Relaxed point defects in Li2Si2GaInTe2Se6 (P1)

Each is one defect in a periodic cell, named by the atoms that it adds and removes. Nearby atoms may have rearranged, and its site needn't be the most stable one. Unless it was free, the lattice is the bulk crystal's, which may come from another functional.

Se in place of one In atom (Ga4In3Li8Se25Si8Te8, charge +2, atomic moments summing to 0.6 μB), relaxed in r2SCAN+rVV10:
56
Lattice="11.8831 0.0019 0.0007 5.6276 -0.0232 10.6562 5.9256 -11.5451 0.0006" pbc="T T T"
Si 9.085 -8.522 0.101
Si 14.949 -8.536 0.098
Li 11.988 -5.935 0.122
Si 3.058 -2.731 0.094
Li 11.869 -0.084 0.076
Si 9.394 -2.973 0.211
Te 7.358 -4.231 1.32
Se 16.17 -7.1 1.391
Se 4.313 -1.315 1.409
Te 13.623 -10.118 1.522
Te 7.652 -10.01 1.541
Se 10.262 -7.162 1.52
Te 13.643 -4.278 1.575
Se 10.274 -1.459 1.6
Ga 5.892 -8.433 2.64
Ga 11.84 -8.583 2.718
Ga 11.933 -2.782 2.839
Ga 5.712 -2.66 2.85
Se 7.224 -6.62 3.718
Se 10.477 -10.215 3.919
Se 16.433 -10.097 3.86
Se 13.174 -6.948 3.955
Se 4.377 -4.296 4.002
Se 10.471 -4.347 3.983
Se 13.275 -1.109 3.964
Se 7.241 -1.214 4.053
Li 8.82 -8.461 4.863
Li 14.723 -8.638 5.134
Si 17.812 -11.323 5.221
Si 5.865 -5.514 5.232
Si 11.866 -11.346 5.313
Si 11.823 -5.655 5.295
Li 8.887 -2.82 5.338
Li 14.624 -2.794 5.321
Se 19.021 -9.754 6.342
Se 13.06 -9.927 6.612
Se 7.018 -4.092 6.594
Te 10.486 -7.212 6.736
Te 16.596 -7.219 6.663
Se 13.023 -4.25 6.652
Te 10.756 -1.337 6.849
Te 4.547 -1.272 6.908
Se 20.695 -11.055 7.898
In 8.548 -5.661 8.002
In 14.711 -5.697 8.012
In 14.656 -11.395 8.069
Se 16.133 -9.742 9.439
Se 19.127 -7.474 9.38
Se 13.302 -7.397 9.385
Se 10.023 -3.987 9.363
Se 7.275 -1.554 9.422
Se 10.267 -9.718 9.5
Se 16.319 -4.149 9.465
Se 13.039 -2.464 9.959
Li 11.382 -5.996 10.313
Li 11.628 -0.107 10.547

Te in place of one Li atom (Ga4In4Li7Se24Si8Te9, charge +1), loosely relaxed in r2SCAN+rVV10:
56
Lattice="11.8831 0.0019 0.0007 5.6276 -0.0232 10.6562 5.9256 -11.5451 0.0006" pbc="T T T"
Si 9.101 -8.494 0.013
Li 5.971 -5.903 0
Li 5.928 -0.028 0.037
Li 11.806 -5.676 0.116
Si 14.803 -8.375 0.194
Si 3.239 -2.869 0.179
Si 9.014 -2.78 0.213
Te 7.676 -10.087 1.469
Se 10.2 -7.169 1.501
Se 16.181 -7.109 1.513
Se 4.351 -1.398 1.503
Te 13.571 -10.032 1.594
Te 7.616 -4.365 1.57
Te 13.63 -4.276 1.617
Se 10.111 -1.426 1.65
Ga 11.821 -2.737 2.73
Ga 17.652 -8.561 2.763
Ga 11.785 -8.527 2.772
Ga 5.897 -2.808 2.756
Se 16.395 -10.252 3.912
Se 10.372 -10.15 3.926
Se 7.245 -7.027 3.927
Se 10.5 -4.407 3.924
Se 13.185 -6.935 3.96
Se 4.529 -4.398 3.992
Se 13.244 -1.164 3.96
Se 7.212 -1.147 3.958
Li 14.785 -8.607 5.078
Li 8.823 -2.853 5.093
Li 14.76 -2.854 5.24
Si 11.798 -11.367 5.259
Si 17.811 -11.431 5.281
Li 8.797 -8.623 5.257
Si 5.924 -5.667 5.271
Si 11.869 -5.597 5.285
Se 13.071 -9.897 6.43
Se 7.154 -4.219 6.523
Se 18.962 -9.966 6.596
Se 13.057 -4.165 6.61
Te 10.6 -1.451 6.744
Te 10.608 -7.173 6.765
Te 16.534 -7.22 6.762
Te 4.713 -1.367 6.9
In 14.611 -11.36 7.941
In 14.67 -5.608 8.046
In 20.441 -11.465 8.104
In 8.689 -5.645 8.066
Se 9.87 -9.428 9.264
Se 7.555 -1.877 9.255
Se 16.116 -9.793 9.407
Se 13.256 -7.411 9.35
Se 19.035 -7.242 9.484
Se 10.248 -4.101 9.488
Se 16.081 -3.942 9.492
Se 13.193 -1.638 9.518
Te 11.89 -11.226 9.984

Te in place of one Li atom (Ga4In4Li7Se24Si8Te9, charge +3), relaxed in r2SCAN+rVV10:
56
Lattice="11.8831 0.0019 0.0007 5.6276 -0.0232 10.6562 5.9256 -11.5451 0.0006" pbc="T T T"
Li 11.846 -5.812 0.017
Li 11.879 -0.047 0.028
Si 14.971 -8.52 0.053
Si 3.122 -2.759 0.082
Si 9.056 -2.715 0.082
Si 9.025 -8.489 0.197
Se 16.084 -7.05 1.401
Se 4.357 -1.383 1.428
Te 13.693 -10.126 1.49
Te 13.627 -4.303 1.503
Te 7.64 -4.237 1.489
Se 10.269 -1.361 1.467
Se 10.246 -7.171 1.648
Te 7.633 -9.981 1.726
Ga 12.004 -8.56 2.641
Ga 17.541 -8.471 2.643
Ga 11.834 -2.793 2.639
Ga 5.893 -2.743 2.747
Se 10.76 -10.431 3.789
Se 6.947 -6.691 3.816
Se 16.327 -10.15 3.9
Se 10.46 -4.395 3.896
Se 13.214 -1.205 3.913
Se 13.263 -6.956 3.952
Se 4.423 -4.288 3.971
Se 7.394 -1.244 3.993
Te 8.82 -8.607 4.528
Si 17.787 -11.383 5.121
Si 11.848 -5.65 5.176
Li 14.713 -8.653 5.255
Li 8.906 -2.89 5.289
Li 14.596 -2.874 5.323
Si 12.026 -11.535 5.389
Si 5.726 -5.48 5.394
Se 19.182 -9.906 6.364
Te 10.467 -7.279 6.649
Se 7.078 -4.138 6.624
Se 13.033 -9.961 6.664
Se 12.873 -4.326 6.706
Te 16.504 -7.212 6.811
Te 4.71 -1.514 6.79
Te 10.768 -1.25 6.861
In 14.647 -11.363 8.138
In 20.756 -11.423 8.101
In 8.538 -5.655 8.111
In 14.59 -5.697 8.135
Se 10.124 -3.987 9.331
Se 10.243 -9.672 9.432
Se 19.091 -7.48 9.377
Se 13.284 -1.561 9.356
Se 13.175 -7.404 9.524
Se 16.076 -4.013 9.451
Se 7.318 -1.562 9.452
Se 16.081 -9.706 9.561
Li 11.519 -5.74 10.638
Li 11.595 -0.067 10.624

Te in place of one Li atom (Ga4In4Li7Se24Si8Te9, charge -1), loosely relaxed in r2SCAN+rVV10:
56
Lattice="11.8831 0.0019 0.0007 5.6276 -0.0232 10.6562 5.9256 -11.5451 0.0006" pbc="T T T"
Li 11.879 -11.434 0.055
Si 9.049 -8.467 0.099
Si 8.998 -2.72 0.094
Si 14.886 -8.512 0.252
Se 4.44 -1.507 1.289
Se 10.228 -6.993 1.37
Se 10.22 -1.328 1.439
Te 7.68 -10.002 1.546
Se 16.202 -7.129 1.521
Te 7.691 -4.358 1.486
Te 13.555 -4.228 1.463
Te 13.397 -9.888 1.793
Ga 5.943 -2.864 2.683
Ga 11.781 -2.716 2.671
Ga 5.916 -8.501 2.793
Ga 11.715 -8.143 2.969
Se 10.424 -11.173 3.526
Se 16.39 -10.162 3.903
Se 10.483 -4.352 3.941
Se 4.438 -4.329 3.904
Se 13.156 -1.162 3.922
Se 13.33 -6.624 4.03
Se 7.401 -1.463 4.029
Se 7.201 -6.886 4.059
Te 10.074 -8.926 4.833
Li 14.643 -8.646 5.065
Li 14.822 -2.692 5.174
Si 5.924 -0.155 5.203
Si 17.754 -11.391 5.273
Si 5.77 -5.608 5.253
Si 11.971 -5.356 5.341
Li 8.82 -3.046 5.353
Se 12.957 -10.045 6.407
Se 18.935 -9.949 6.541
Se 6.952 -4.211 6.643
Te 16.413 -7.206 6.747
Se 13.16 -3.944 6.658
Te 10.585 -1.436 6.767
Te 10.753 -6.894 6.929
Te 4.666 -1.482 6.946
In 14.594 -11.364 7.948
In 20.507 -11.373 8.015
In 8.49 -5.732 8.039
In 14.59 -5.61 8.061
Se 10.059 -4.107 9.34
Se 16.049 -9.745 9.423
Se 13.203 -7.385 9.398
Se 16.055 -3.953 9.442
Se 7.307 -1.554 9.382
Se 19.074 -7.453 9.48
Se 13.186 -1.532 9.471
Se 21.899 -9.751 9.552
Li 11.552 -11.555 10.645
Li 11.51 -5.848 10.608
Li 17.479 -5.761 10.584
Si 8.722 -2.81 10.641

Te in place of one Li atom (Ga4In4Li7Se24Si8Te9, charge -3), loosely relaxed in r2SCAN+rVV10:
56
Lattice="11.8831 0.0019 0.0007 5.6276 -0.0232 10.6562 5.9256 -11.5451 0.0006" pbc="T T T"
Li 11.963 -5.545 0.027
Si 3.399 -3.04 0.041
Si 14.878 -8.46 0.12
Si 9.164 -8.39 0.087
Li 5.941 -6.025 0.126
Si 8.732 -2.694 0.123
Te 11.866 -1.339 0.386
Se 10.291 -6.919 1.431
Se 4.395 -1.462 1.37
Te 13.426 -9.979 1.486
Te 7.801 -9.946 1.507
Se 16.183 -7.23 1.575
Te 14.021 -4.533 1.611
Te 7.529 -4.369 1.567
Se 9.536 -1.264 1.677
Ga 12.391 -2.711 2.552
Ga 5.929 -8.655 2.69
Ga 11.725 -8.433 2.669
Ga 5.857 -2.777 2.771
Se 10.696 -4.139 3.724
Se 10.386 -10.157 3.79
Se 16.521 -10.275 3.89
Se 13.189 -6.915 3.901
Se 7.223 -6.974 3.951
Se 7.187 -1.174 3.966
Se 4.535 -4.357 4.083
Se 13.46 -1.103 4.064
Li 14.914 -8.6 4.959
Li 8.762 -8.692 5.085
Si 11.864 -5.528 5.135
Li 8.982 -2.701 5.093
Si 11.848 -11.236 5.203
Si 5.964 -5.621 5.32
Si 17.823 -11.515 5.358
Li 14.828 -2.785 5.379
Se 13.234 -9.888 6.218
Se 7.256 -4.18 6.515
Se 13.016 -4.158 6.539
Se 19.034 -9.967 6.577
Te 10.581 -7.176 6.563
Te 16.517 -7.162 6.792
Te 4.778 -1.278 6.832
Te 10.373 -1.143 6.821
In 8.803 -5.638 8.017
In 20.564 -11.395 8.122
In 14.562 -5.599 8.07
In 13.12 -10.702 8.941
Se 7.722 -2.108 9.197
Se 13.059 -1.628 9.237
Se 15.937 -9.71 9.34
Se 13.208 -7.368 9.425
Se 19.15 -7.24 9.414
Se 10.501 -4.273 9.424
Se 15.929 -3.888 9.501
Se 10.068 -9.722 9.561
Li 17.341 -11.527 10.421

Te in place of one Li atom (Ga4In4Li7Se24Si8Te9, charge +2, atomic moments summing to 0.6 μB), loosely relaxed in r2SCAN+rVV10:
56
Lattice="11.8831 0.0019 0.0007 5.6276 -0.0232 10.6562 5.9256 -11.5451 0.0006" pbc="T T T"
Li 5.932 -0.018 0.045
Li 6.004 -5.859 0.062
Li 11.777 -5.71 0.122
Si 9.037 -2.761 0.099
Si 14.781 -8.363 0.211
Si 3.268 -2.863 0.195
Te 7.641 -10.087 1.478
Se 10.155 -7.207 1.519
Se 16.17 -7.097 1.515
Se 4.355 -1.38 1.521
Se 10.261 -1.38 1.486
Te 13.572 -10.042 1.602
Te 7.71 -4.251 1.616
Te 13.66 -4.306 1.595
Ga 11.901 -2.753 2.726
Ga 11.771 -8.55 2.775
Ga 17.627 -8.542 2.783
Ga 5.907 -2.755 2.791
Se 16.369 -10.264 3.904
Se 7.236 -6.995 3.906
Se 10.505 -4.377 3.888
Se 10.388 -10.168 3.968
Se 13.164 -6.946 3.954
Se 4.543 -4.378 3.981
Se 13.269 -1.152 3.954
Se 7.249 -1.135 4.016
Li 14.742 -8.634 5.103
Li 8.809 -2.893 5.133
Li 8.771 -8.614 5.229
Li 14.76 -2.868 5.242
Si 11.818 -11.365 5.31
Si 17.801 -11.431 5.259
Si 5.917 -5.658 5.277
Si 11.861 -5.587 5.271
Se 13.051 -9.909 6.561
Se 18.924 -9.944 6.571
Se 7.132 -4.22 6.557
Se 13.047 -4.17 6.607
Te 10.57 -7.157 6.734
Te 16.53 -7.243 6.738
Te 10.65 -1.507 6.725
Te 4.707 -1.376 6.923
In 14.707 -11.406 7.902
In 20.418 -11.443 8.036
In 14.643 -5.661 8.007
In 8.687 -5.635 8.09
Se 9.846 -9.454 9.295
Se 7.559 -1.833 9.295
Se 16.115 -9.794 9.404
Se 13.218 -7.412 9.37
Se 16.078 -3.987 9.435
Se 19.028 -7.251 9.474
Se 10.271 -4.077 9.487
Se 13.189 -1.615 9.471
Te 11.782 -11.3 10.026
Si 14.705 -8.535 10.654

Te in place of one Li atom (Ga4In4Li7Se24Si8Te9, charge -2, atomic moments summing to 0.6 μB), loosely relaxed in r2SCAN+rVV10:
56
Lattice="11.8831 0.0019 0.0007 5.6276 -0.0232 10.6562 5.9256 -11.5451 0.0006" pbc="T T T"
Li 5.932 -11.527 0.014
Li 11.896 -11.427 0.107
Si 9.072 -8.465 0.129
Si 8.976 -2.72 0.095
Si 14.846 -8.583 0.339
Se 4.392 -1.505 1.271
Se 10.219 -7.006 1.437
Te 13.535 -4.218 1.403
Se 10.203 -1.326 1.438
Se 16.203 -7.156 1.525
Te 7.656 -4.357 1.471
Te 7.681 -9.984 1.571
Te 13.408 -9.968 1.933
Ga 11.79 -2.716 2.638
Ga 5.91 -2.838 2.651
Ga 5.929 -8.469 2.82
Ga 11.759 -8.149 2.999
Se 10.382 -11.141 3.613
Se 4.39 -4.316 3.83
Se 16.41 -10.14 3.933
Se 13.431 -6.614 3.924
Se 10.545 -4.362 3.928
Se 13.146 -1.145 3.892
Se 7.384 -1.477 4.024
Se 7.195 -6.839 4.083
Te 10.165 -8.823 4.942
Li 14.639 -8.627 5.073
Li 14.899 -2.596 5.095
Si 5.738 -5.522 5.233
Si 5.929 -0.169 5.226
Si 17.762 -11.394 5.285
Si 12.119 -5.333 5.276
Li 8.811 -3.094 5.343
Se 12.971 -10.053 6.423
Se 18.938 -9.942 6.54
Se 6.862 -4.117 6.616
Se 13.278 -3.868 6.57
Te 16.421 -7.166 6.737
Te 10.582 -1.446 6.76
Te 10.979 -6.769 6.927
Te 4.673 -1.486 6.979
In 8.29 -6.061 7.802
In 14.612 -11.366 7.961
In 20.516 -11.355 8.021
In 14.571 -5.592 8.041
Se 9.915 -4.24 9.211
Se 16.062 -9.751 9.445
Se 13.23 -7.378 9.43
Se 7.31 -1.53 9.38
Se 16.035 -3.96 9.463
Se 13.175 -1.518 9.474
Se 21.891 -9.765 9.604
Se 18.957 -7.59 9.693
Li 11.439 -5.835 10.546
Li 17.447 -5.788 10.619
Si 8.743 -2.855 10.558

Te in place of one Li atom (Ga4In4Li7Se24Si8Te9, charge -4, atomic moments summing to 0.6 μB), loosely relaxed in r2SCAN+rVV10:
56
Lattice="11.8831 0.0019 0.0007 5.6276 -0.0232 10.6562 5.9256 -11.5451 0.0006" pbc="T T T"
Si 3.366 -3.057 0.026
Si 9.175 -8.382 0.118
Li 5.925 -5.996 0.144
Li 11.955 -5.559 0.052
Si 8.809 -2.658 0.083
Te 11.981 -1.32 0.088
Si 14.863 -8.447 0.159
Se 4.416 -1.473 1.328
Te 13.428 -9.994 1.51
Te 7.787 -9.95 1.505
Se 10.284 -6.915 1.468
Te 7.583 -4.334 1.518
Se 16.158 -7.197 1.613
Te 13.942 -4.465 1.595
Se 9.634 -1.204 1.574
Ga 12.08 -2.616 2.505
Ga 5.939 -8.625 2.691
Ga 11.729 -8.436 2.687
Ga 5.881 -2.781 2.729
Se 10.385 -10.18 3.77
Se 16.55 -10.235 3.919
Se 7.258 -6.951 3.945
Se 13.146 -6.894 3.922
Se 10.508 -4.332 3.941
Se 7.222 -1.21 3.95
Se 4.546 -4.352 4.051
Se 13.44 -1.06 4.072
Li 14.887 -8.565 4.879
Li 8.782 -8.699 5.107
Si 11.868 -11.26 5.154
Si 11.762 -5.635 5.243
Li 8.974 -2.747 5.244
Si 5.958 -5.628 5.304
Li 14.744 -2.801 5.336
Si 17.887 -11.463 5.38
Se 13.268 -9.911 6.15
Se 19.065 -9.907 6.641
Se 7.207 -4.228 6.598
Se 12.982 -4.227 6.566
Te 10.613 -7.363 6.722
Te 16.482 -7.178 6.739
Te 4.77 -1.271 6.781
Te 10.409 -1.068 6.844
In 8.808 -5.725 8.021
In 20.628 -11.355 8.135
In 14.573 -5.61 8.088
In 13.137 -10.613 8.914
Se 7.833 -2.038 9.089
Se 13.118 -1.631 9.186
Se 15.977 -9.669 9.369
Se 19.118 -7.272 9.437
Se 10.479 -4.287 9.398
Se 13.213 -7.358 9.466
Se 15.986 -3.908 9.473
Se 10.081 -9.702 9.645
Li 17.364 -11.553 10.37

Te in place of one Ga atom (Ga3In4Li8Se24Si8Te9, charge +3), loosely relaxed in r2SCAN+rVV10:
56
Lattice="11.8831 0.0019 0.0007 5.6276 -0.0232 10.6562 5.9256 -11.5451 0.0006" pbc="T T T"
Si 14.85 -8.305 0.027
Si 9.11 -8.54 0.138
Si 9.078 -2.757 0.144
Li 11.98 -11.512 0.152
Se 15.907 -6.646 1.292
Te 13.662 -4.387 1.335
Se 4.257 -1.326 1.409
Se 10.245 -7.145 1.528
Se 10.405 -1.448 1.497
Te 7.784 -10.198 1.64
Te 13.749 -9.9 1.633
Te 7.622 -4.237 1.574
Te 17.527 -8.595 2.6
Ga 5.824 -2.687 2.708
Ga 11.855 -8.482 2.787
Ga 11.953 -2.848 2.773
Se 7.156 -6.937 3.893
Se 10.55 -4.445 3.901
Se 4.418 -4.306 3.906
Se 7.211 -1.082 3.891
Se 10.484 -10.112 3.969
Se 13.248 -6.851 3.954
Se 13.409 -1.313 4.028
Se 16.379 -10.624 4.227
Li 8.704 -2.941 4.815
Li 14.669 -8.704 5.115
Li 8.771 -8.691 5.237
Si 5.739 -5.591 5.233
Si 11.845 -11.371 5.316
Si 11.883 -5.624 5.33
Li 14.792 -2.939 5.438
Si 12.121 -0.05 5.421
Se 7.114 -4.207 6.379
Se 13.036 -9.928 6.626
Te 10.422 -1.491 6.61
Se 19.009 -10.035 6.719
Te 16.459 -7.242 6.698
Se 12.996 -4.195 6.718
Te 10.599 -7.231 6.768
Te 4.722 -1.404 6.852
In 8.664 -5.624 7.927
In 14.595 -11.39 8.093
In 14.586 -5.713 8.114
In 20.708 -11.363 8.209
Se 19.047 -7.333 9.236
Se 10.165 -3.83 9.189
Se 16.067 -4.015 9.44
Se 7.239 -1.626 9.369
Se 16.135 -9.81 9.496
Se 13.217 -7.49 9.493
Se 13.299 -1.523 9.511
Se 10.176 -9.563 9.561
Li 11.609 -5.697 10.492
Li 17.395 -5.892 10.579
Si 8.769 -2.737 10.638
Li 5.623 -0.04 10.63

Te in place of one Ga atom (Ga3In4Li8Se24Si8Te9, charge +1), relaxed in r2SCAN+rVV10:
56
Lattice="11.8831 0.0019 0.0007 5.6276 -0.0232 10.6562 5.9256 -11.5451 0.0006" pbc="T T T"
Si 14.872 -8.522 0.017
Li 11.861 -5.749 0.023
Si 9.067 -2.764 0.028
Li 5.96 -0.055 0
Si 9.069 -8.477 0.091
Si 3.084 -2.718 0.136
Se 16.072 -7.035 1.32
Se 10.285 -1.419 1.414
Te 13.584 -10.034 1.541
Se 10.252 -7.128 1.488
Te 7.669 -4.238 1.494
Se 4.308 -1.328 1.483
Te 7.648 -10.05 1.565
Te 13.638 -4.293 1.567
Ga 11.808 -8.526 2.745
Ga 11.83 -2.793 2.71
Ga 5.904 -2.721 2.695
Te 17.685 -8.431 2.998
Se 16.169 -10.58 3.932
Se 4.633 -4.418 3.902
Se 10.47 -4.391 3.941
Se 10.451 -10.144 3.955
Se 13.193 -6.949 3.971
Se 13.195 -1.217 3.966
Se 7.266 -1.144 3.954
Se 7.665 -6.604 4.057
Li 14.697 -8.746 5.127
Li 14.773 -2.928 5.115
Li 8.788 -2.863 5.199
Si 17.719 -11.551 5.307
Si 11.835 -11.394 5.28
Li 8.831 -8.628 5.268
Si 11.853 -5.619 5.285
Si 6.073 -5.507 5.301
Se 18.893 -9.994 6.509
Se 13.02 -9.969 6.616
Te 16.613 -7.211 6.605
Se 13.092 -4.203 6.57
Se 7.093 -4.059 6.721
Te 4.625 -1.431 6.734
Te 10.614 -7.175 6.829
Te 10.593 -1.546 6.874
In 14.604 -11.455 8.046
In 20.511 -11.422 7.983
In 14.69 -5.704 7.971
In 8.685 -5.607 8.064
Se 10.072 -9.727 9.379
Se 13.252 -7.406 9.382
Se 19.086 -7.336 9.375
Se 16.111 -4.019 9.377
Se 13.236 -1.61 9.388
Se 16.064 -9.8 9.482
Se 10.128 -3.957 9.478
Se 7.26 -1.555 9.496
Li 23.333 -11.543 10.62
Li 11.615 -5.777 10.572

Te in place of one Si atom (Ga4In4Li8Se24Si7Te9, charge +2), loosely relaxed in r2SCAN+rVV10:
56
Lattice="11.8831 0.0019 0.0007 5.6276 -0.0232 10.6562 5.9256 -11.5451 0.0006" pbc="T T T"
Li 17.764 -11.537 0.024
Li 11.91 -5.79 0.016
Li 5.941 -0.03 0.011
Si 15.038 -8.54 0.095
Te 8.846 -8.39 0.105
Si 9.004 -2.774 0.096
Si 3.108 -2.698 0.156
Se 16.332 -7.222 1.445
Se 10.198 -1.358 1.441
Te 13.627 -10.064 1.512
Te 7.694 -4.348 1.544
Se 4.357 -1.361 1.532
Te 13.645 -4.246 1.597
Se 10.368 -7.078 1.679
Te 7.639 -10.358 1.903
Ga 11.781 -2.739 2.603
Ga 5.939 -2.807 2.715
Ga 11.956 -8.559 2.822
Ga 17.695 -8.648 2.876
Se 10.515 -4.448 3.845
Se 4.603 -4.476 3.879
Se 7.282 -1.174 3.936
Se 13.053 -0.983 3.853
Se 10.534 -10.12 4.02
Se 7.278 -7.056 4.039
Se 13.362 -6.932 3.989
Se 16.215 -10.148 4.074
Li 14.904 -2.715 4.782
Li 8.83 -2.887 5.073
Si 12.063 -5.46 5.16
Si 11.859 -11.465 5.305
Li 8.686 -8.847 5.252
Si 5.954 -5.65 5.293
Si 17.633 -11.358 5.367
Li 14.705 -8.6 5.416
Se 13.203 -3.897 6.304
Se 7.199 -4.191 6.53
Se 12.998 -10.036 6.658
Se 18.872 -10.003 6.722
Te 4.612 -1.517 6.707
Te 10.802 -6.992 6.822
Te 10.578 -1.532 6.792
Te 16.55 -7.136 6.854
In 14.567 -5.455 7.854
In 14.566 -11.548 8.037
In 20.553 -11.509 8.058
In 8.679 -5.555 8.153
Se 12.654 -7.121 8.711
Se 16.076 -9.782 9.334
Se 10.148 -9.782 9.374
Se 19.223 -7.371 9.434
Se 13.186 -1.659 9.422
Se 16.042 -4.042 9.463
Se 10.165 -3.905 9.48
Se 7.241 -1.622 9.496
Li 11.522 -5.738 10.61

Te in place of one Si atom (Ga4In4Li8Se24Si7Te9, charge +1, atomic moments summing to 0.6 μB), relaxed in r2SCAN+rVV10:
56
Lattice="11.8831 0.0019 0.0007 5.6276 -0.0232 10.6562 5.9256 -11.5451 0.0006" pbc="T T T"
Te 8.997 -8.336 0.017
Li 5.958 -0.037 0.008
Si 14.987 -8.519 0.099
Li 11.895 -5.781 0.107
Si 9.026 -2.765 0.104
Si 3.116 -2.729 0.127
Se 16.258 -7.17 1.443
Se 10.238 -1.348 1.433
Te 13.595 -10.035 1.536
Se 4.35 -1.365 1.491
Te 7.688 -4.317 1.555
Te 13.657 -4.251 1.597
Te 7.644 -10.194 1.736
Se 10.394 -6.973 1.841
Ga 11.831 -2.712 2.633
Ga 5.907 -2.794 2.716
Ga 17.694 -8.576 2.812
Ga 11.953 -8.503 2.865
Se 13.142 -1.007 3.85
Se 4.56 -4.442 3.902
Se 10.543 -4.387 3.874
Se 7.266 -1.182 3.938
Se 16.281 -10.152 4.013
Se 10.524 -10.138 3.983
Se 7.244 -7.001 4.01
Se 13.362 -6.925 4.08
Li 14.801 -2.776 4.918
Li 8.792 -2.912 5.079
Li 8.749 -8.733 5.201
Si 11.976 -5.522 5.239
Si 11.839 -11.46 5.292
Si 17.702 -11.372 5.305
Si 5.923 -5.627 5.298
Li 14.728 -8.655 5.398
Se 13.132 -3.999 6.444
Se 18.923 -9.984 6.641
Se 7.146 -4.174 6.558
Se 13.001 -10.056 6.652
Te 10.639 -7.089 6.728
Te 4.601 -1.501 6.723
Te 10.601 -1.54 6.711
Te 16.546 -7.153 6.838
In 14.558 -5.55 7.946
In 20.543 -11.477 8.045
In 8.658 -0.052 7.993
In 8.668 -5.607 8.093
Se 12.779 -7.233 8.916
Se 16.164 -9.921 9.231
Se 10.113 -9.756 9.389
Se 19.168 -7.351 9.449
Se 10.153 -3.944 9.44
Se 13.208 -1.644 9.426
Se 16.051 -4.058 9.48
Se 7.249 -1.649 9.47
Li 23.406 -11.548 10.635
Li 11.536 -5.754 10.617

Te in place of one In atom (Ga4In3Li8Se24Si8Te9, charge +3), loosely relaxed in r2SCAN+rVV10:
56
Lattice="11.8831 0.0019 0.0007 5.6276 -0.0232 10.6562 5.9256 -11.5451 0.0006" pbc="T T T"
Li 5.943 -0.06 0.01
Si 9.114 -8.531 0.102
Si 14.87 -8.508 0.066
Li 11.953 -5.898 0.147
Si 3.04 -2.722 0.096
Li 11.859 -0.071 0.051
Si 9.378 -2.977 0.26
Se 4.348 -7.142 1.268
Te 7.356 -4.258 1.338
Se 4.272 -1.32 1.447
Te 7.666 -10.034 1.509
Se 10.258 -7.164 1.542
Te 13.646 -10.098 1.562
Te 13.642 -4.281 1.575
Se 10.282 -1.451 1.624
Ga 5.931 -8.441 2.596
Ga 11.847 -8.557 2.747
Ga 11.949 -2.778 2.846
Ga 5.692 -2.681 2.843
Se 7.24 -6.623 3.7
Se 10.472 -10.206 3.927
Se 16.487 -10.052 3.906
Se 4.37 -4.358 3.946
Se 13.191 -6.938 3.982
Se 10.494 -4.334 4.006
Se 7.225 -1.222 4.044
Se 13.309 -1.097 3.972
Li 8.927 -8.346 4.829
Si 17.837 -11.332 5.221
Li 14.729 -8.626 5.157
Si 5.861 -5.521 5.212
Si 11.883 -11.327 5.296
Si 11.852 -5.629 5.32
Li 14.646 -2.864 5.261
Li 8.907 -2.809 5.335
Se 19.124 -9.748 6.377
Se 13.067 -9.935 6.621
Se 6.996 -4.063 6.557
Te 16.62 -7.224 6.658
Se 13.066 -4.24 6.677
Te 10.494 -7.162 6.776
Te 4.601 -1.358 6.852
Te 10.798 -1.321 6.871
Te 20.364 -11.344 8.025
In 14.741 -5.708 8.03
In 8.521 -5.607 8.005
In 14.672 -11.39 8.091
Se 10.085 -9.773 9.321
Se 10.015 -3.942 9.346
Se 16.172 -9.751 9.448
Se 13.33 -7.426 9.375
Se 19.068 -7.417 9.369
Se 7.266 -1.545 9.411
Se 16.303 -4.124 9.486
Se 13.021 -2.436 10.017
Li 11.409 -5.973 10.194

Te in place of one In atom (Ga4In3Li8Se24Si8Te9, charge +1), loosely relaxed in r2SCAN+rVV10:
56
Lattice="11.8831 0.0019 0.0007 5.6276 -0.0232 10.6562 5.9256 -11.5451 0.0006" pbc="T T T"
Si 9.044 -8.504 0.102
Si 15.051 -8.462 0.119
Si 9.067 -2.832 0.126
Si 3.102 -2.733 0.097
Li 11.937 -0.036 0.075
Se 10.245 -1.386 1.45
Te 13.645 -10.045 1.495
Se 10.282 -7.135 1.458
Se 16.213 -7.068 1.502
Te 13.627 -4.273 1.542
Se 4.337 -1.355 1.451
Te 7.679 -10.012 1.583
Te 7.662 -4.299 1.596
Ga 5.879 -8.493 2.722
Ga 11.845 -8.536 2.687
Ga 5.865 -2.757 2.721
Ga 11.814 -2.784 2.693
Se 10.473 -10.174 3.9
Se 16.36 -10.138 3.884
Se 13.212 -6.956 3.943
Se 10.472 -4.406 3.922
Se 13.177 -1.16 3.904
Se 7.247 -6.898 3.964
Se 4.504 -4.36 3.962
Se 7.235 -1.188 4.021
Li 8.835 -8.59 5.089
Li 14.644 -2.882 5.135
Si 17.713 -11.423 5.187
Li 14.708 -8.642 5.192
Li 8.801 -2.906 5.182
Si 11.851 -11.343 5.275
Si 5.891 -5.602 5.288
Si 11.859 -5.641 5.253
Se 18.919 -9.922 6.429
Se 13.013 -9.949 6.633
Se 7.068 -4.156 6.609
Se 13.048 -4.222 6.587
Te 10.562 -7.182 6.745
Te 10.587 -1.429 6.747
Te 16.537 -7.212 6.756
Te 4.577 -1.395 6.777
In 8.677 -5.619 8.049
In 14.622 -11.422 8.066
In 14.64 -5.673 8.053
Te 20.491 -11.3 8.184
Se 16.084 -9.754 9.439
Se 13.223 -7.375 9.428
Se 19.212 -7.415 9.396
Se 10.149 -3.961 9.428
Se 13.171 -1.852 9.403
Se 7.28 -1.595 9.428
Se 10.386 -9.602 9.53
Se 16.12 -4.033 9.453
Li 11.568 -5.788 10.641
Li 17.55 -5.848 10.645
Li 11.588 -0.064 10.613
